Relaxed crystal structures

EuRh2P2 (I4/mmm), relaxed in r2SCAN:
{"group": "I4/mmm", "cell": {"a": 4.014, "c": 9.912}, "sites": [["Eu", "2a", 0, 0, 0], ["Rh", "4d", 0, 0.5, 0.25], ["P", "4e", 0, 0, 0.3846]]}

EuIr2As2 (I4/mmm), relaxed in PBE:
{"group": "I4/mmm", "cell": {"a": 4.061, "c": 11.97}, "sites": [["Eu", "2a", 0, 0, 0], ["Ir", "4d", 0, 0.5, 0.25], ["As", "4e", 0, 0, 0.3691]]}

EuRu2Sb2 (I4/mmm), relaxed in r2SCAN:
{"group": "I4/mmm", "cell": {"a": 4.435, "c": 11.205}, "sites": [["Eu", "2a", 0, 0, 0], ["Ru", "4d", 0, 0.5, 0.25], ["Sb", "4e", 0, 0, 0.3659]]}

EuNi2Sb2 (I4/mmm), relaxed in PBE:
{"group": "I4/mmm", "cell": {"a": 4.408, "c": 10.763}, "sites": [["Eu", "2a", 0, 0, 0], ["Ni", "4d", 0, 0.5, 0.25], ["Sb", "4e", 0, 0, 0.3628]]}
